Relaxed structures from a DFT study of the reaction SiH3CH3(g) → SiH2CH3* + H* (dissociative adsorption) at two neighbouring top atoms (bare Si and bare Si) on otherwise H-covered Si(111)

They can include metastable forms and reference structures, such as a clean host or a free molecule. Learned potentials proposed many of the starting structures, and made any amorphous part.

A slab (CH22Si73), relaxed in r2SCAN+rVV10 with the first 27 atoms held:
96
Lattice="11.5311 0 0 -5.7655 9.9862 0 0 0 30" pbc="T T F"
H 0 0 6
H 3.844 0 6
H 7.687 0 6
H -1.922 3.329 6
H 1.922 3.329 6
H 5.765 3.329 6
H -3.844 6.657 6
H 0 6.657 6
H 3.844 6.657 6
Si 0 0 7.49
Si 3.844 0 7.49
Si 7.687 0 7.49
Si -1.922 3.329 7.49
Si 1.922 3.329 7.49
Si 5.765 3.329 7.49
Si -3.844 6.657 7.49
Si 0 6.657 7.49
Si 3.844 6.657 7.49
Si 0 2.219 8.275
Si 3.844 2.219 8.275
Si 7.687 2.219 8.275
Si -1.922 5.548 8.275
Si 1.922 5.548 8.275
Si 5.766 5.548 8.275
Si -3.844 8.877 8.275
Si 0 8.877 8.275
Si 3.844 8.877 8.275
Si 0.001 2.22 10.625
Si 3.845 2.219 10.624
Si 7.686 2.219 10.623
Si -1.921 5.548 10.624
Si 1.923 5.548 10.625
Si 5.764 5.545 10.624
Si -3.843 8.873 10.624
Si 0.002 8.875 10.625
Si 3.842 8.874 10.624
Si 1.924 1.107 11.405
Si 5.767 1.108 11.41
Si 9.609 1.109 11.405
Si 0.001 4.439 11.41
Si 3.842 4.436 11.416
Si 7.689 4.437 11.408
Si -1.919 7.765 11.412
Si 1.923 7.765 11.415
Si 5.765 7.763 11.408
Si 1.93 1.112 13.758
Si 5.769 1.109 13.762
Si 9.602 1.106 13.758
Si 3.843 4.445 13.771
Si 7.679 4.442 13.762
Si 0.008 4.45 13.763
Si 5.753 7.743 13.76
Si -1.909 7.758 13.765
Si 1.925 7.755 13.768
Si -1.917 3.331 14.527
Si -3.841 6.662 14.544
Si -1.918 9.979 14.537
Si 1.921 9.977 14.549
Si 5.769 9.976 14.504
Si 1.919 3.327 14.555
Si 5.764 3.327 14.555
Si 0.008 6.658 14.583
Si 3.836 6.652 14.593
Si 5.769 3.34 16.91
Si 9.577 3.363 16.895
Si 1.982 3.485 16.924
Si 0.111 6.603 16.937
Si 7.682 6.647 16.894
Si 5.762 9.925 16.86
Si -1.901 9.983 16.884
Si 1.92 9.973 16.902
Si 3.748 6.592 16.952
Si 0.051 2.232 17.315
Si 3.839 2.218 17.641
Si -1.887 5.591 17.648
Si -3.821 8.875 17.64
Si 7.685 2.203 17.662
Si 5.743 5.565 17.666
Si 0.005 8.842 17.656
Si 3.831 8.84 17.654
Si 1.919 5.557 18.061
H 0.098 2.073 19.057
H 3.851 2.207 19.139
H -1.942 5.563 19.143
H -3.86 8.902 19.138
H 7.713 2.218 19.16
H 5.783 5.542 19.163
H -0.002 8.885 19.153
H 3.871 8.908 19.15
Si -0.105 2.49 20.543
H -0.889 3.74 20.485
H 2.133 3.45 20.809
H 10.614 1.362 21.053
H 2.142 1.714 21.186
C 1.579 2.643 21.291
H 1.483 2.87 22.356

A slab (CH22Si73), relaxed in r2SCAN+rVV10 with the first 27 atoms held:
96
Lattice="11.5311 0 0 -5.7655 9.9862 0 0 0 30" pbc="T T F"
H 0 0 6
H 3.844 0 6
H 7.687 0 6
H -1.922 3.329 6
H 1.922 3.329 6
H 5.765 3.329 6
H -3.844 6.657 6
H 0 6.657 6
H 3.844 6.657 6
Si 0 0 7.49
Si 3.844 0 7.49
Si 7.687 0 7.49
Si -1.922 3.329 7.49
Si 1.922 3.329 7.49
Si 5.765 3.329 7.49
Si -3.844 6.657 7.49
Si 0 6.657 7.49
Si 3.844 6.657 7.49
Si 0 2.219 8.275
Si 3.844 2.219 8.275
Si 7.687 2.219 8.275
Si -1.922 5.548 8.275
Si 1.922 5.548 8.275
Si 5.766 5.548 8.275
Si -3.844 8.877 8.275
Si 0 8.877 8.275
Si 3.844 8.877 8.275
Si 0.001 2.22 10.625
Si 3.845 2.22 10.625
Si 7.687 2.219 10.624
Si -1.921 5.549 10.623
Si 1.924 5.549 10.624
Si 5.765 5.549 10.624
Si -3.842 8.875 10.625
Si 0.002 8.876 10.625
Si 3.844 8.874 10.624
Si 1.924 1.108 11.408
Si 5.767 1.109 11.41
Si 9.611 1.108 11.406
Si 0.001 4.441 11.407
Si 3.845 4.439 11.413
Si 7.688 4.438 11.407
Si -1.919 7.766 11.412
Si 1.924 7.766 11.414
Si 5.766 7.767 11.413
Si 1.93 1.114 13.761
Si 5.769 1.111 13.763
Si 9.605 1.105 13.76
Si 3.847 4.449 13.766
Si 7.677 4.443 13.76
Si 0.008 4.453 13.759
Si 5.756 7.75 13.769
Si -1.909 7.76 13.764
Si 1.926 7.756 13.767
Si -1.918 3.333 14.518
Si 1.922 3.333 14.545
Si -3.838 6.661 14.546
Si -5.759 9.983 14.524
Si -1.917 9.981 14.539
Si 1.921 9.978 14.547
Si 5.763 3.328 14.559
Si 0.008 6.66 14.58
Si 3.838 6.654 14.592
Si 3.866 0 16.886
Si 5.766 3.339 16.917
Si 9.577 3.362 16.88
Si 1.984 3.49 16.909
Si 0.112 6.603 16.934
Si 7.688 6.64 16.896
Si 5.766 9.931 16.891
Si 1.919 9.974 16.899
Si 3.748 6.589 16.951
Si 0.054 2.246 17.316
Si 3.83 2.221 17.646
Si -1.88 5.582 17.648
Si -3.812 8.866 17.641
Si 7.688 2.204 17.657
Si 5.744 5.565 17.667
Si 0.005 8.842 17.655
Si 3.827 8.837 17.654
Si 1.917 5.555 18.055
H 3.818 2.213 19.145
H 0.071 2.313 19.065
H -1.92 5.529 19.145
H -3.828 8.872 19.14
H 7.725 2.218 19.155
H 5.787 5.55 19.164
H 0.002 8.886 19.152
H 3.842 8.888 19.152
Si 0.083 2.474 20.613
H 10.692 0.208 20.924
H 1.327 3.217 20.892
H -1.129 3.276 20.882
H 0.929 0.197 20.981
C 0.037 0.748 21.282
H 0.003 0.777 22.373

A slab (CH22Si73), relaxed in r2SCAN+rVV10 with the first 27 atoms held:
96
Lattice="11.5311 0 0 -5.7655 9.9862 0 0 0 30" pbc="T T F"
H 0 0 6
H 3.844 0 6
H 7.687 0 6
H -1.922 3.329 6
H 1.922 3.329 6
H 5.765 3.329 6
H -3.844 6.657 6
H 0 6.657 6
H 3.844 6.657 6
Si 0 0 7.49
Si 3.844 0 7.49
Si 7.687 0 7.49
Si -1.922 3.329 7.49
Si 1.922 3.329 7.49
Si 5.765 3.329 7.49
Si -3.844 6.657 7.49
Si 0 6.657 7.49
Si 3.844 6.657 7.49
Si 0 2.219 8.275
Si 3.844 2.219 8.275
Si 7.687 2.219 8.275
Si -1.922 5.548 8.275
Si 1.922 5.548 8.275
Si 5.766 5.548 8.275
Si -3.844 8.877 8.275
Si 0 8.877 8.275
Si 3.844 8.877 8.275
Si 0 2.22 10.626
Si 3.844 2.219 10.625
Si 7.688 2.218 10.624
Si -1.921 5.547 10.625
Si 1.921 5.547 10.627
Si 5.765 5.545 10.621
Si -3.842 8.878 10.62
Si 0.001 8.876 10.624
Si 3.843 8.877 10.625
Si 1.922 1.109 11.41
Si 5.766 1.109 11.411
Si 9.61 1.109 11.414
Si 0.001 4.438 11.418
Si 3.843 4.437 11.411
Si 7.687 4.436 11.407
Si -1.921 7.767 11.405
Si 1.922 7.766 11.414
Si 5.769 7.766 11.396
Si 5.772 7.764 13.743
Si 1.921 1.108 13.765
Si 5.767 1.108 13.764
Si 9.611 1.109 13.769
Si -0.002 4.44 13.777
Si 3.844 4.438 13.766
Si 7.685 4.437 13.758
Si -1.923 7.769 13.756
Si 1.922 7.765 13.769
Si 5.766 3.327 14.549
Si -3.842 6.656 14.538
Si 3.854 6.66 14.538
Si -1.921 9.985 14.548
Si 5.768 9.976 14.541
Si 1.922 3.327 14.554
Si 9.605 3.329 14.553
Si -0.005 6.661 14.554
Si 1.923 9.985 14.553
Si -1.922 3.327 16.912
Si 1.93 3.321 16.922
Si 5.77 3.325 16.902
Si -3.838 6.653 16.887
Si -0.001 6.658 16.914
Si 3.859 6.66 16.893
Si -1.918 9.981 16.9
Si 1.925 9.983 16.905
Si 5.77 9.97 16.898
Si 0.004 2.203 17.587
Si 1.937 5.551 17.575
Si 3.856 2.21 17.671
Si 7.689 2.214 17.671
Si -1.924 5.547 17.671
Si 5.775 5.544 17.66
Si -3.836 8.867 17.661
Si 0.004 8.877 17.672
Si 3.846 8.873 17.668
H 3.864 2.203 19.167
H 7.684 2.217 19.167
H -1.962 5.565 19.165
H 5.778 5.551 19.156
H -3.837 8.859 19.156
H -0.002 8.887 19.167
H 3.85 8.866 19.163
H 0.329 4.069 19.774
H 3.224 4.797 20.512
H 0.57 6.325 20.604
Si 0.782 4.891 20.934
C 2.569 4.536 21.345
H 2.711 3.476 21.565
H -0.095 4.547 22.085
H 2.887 5.108 22.218
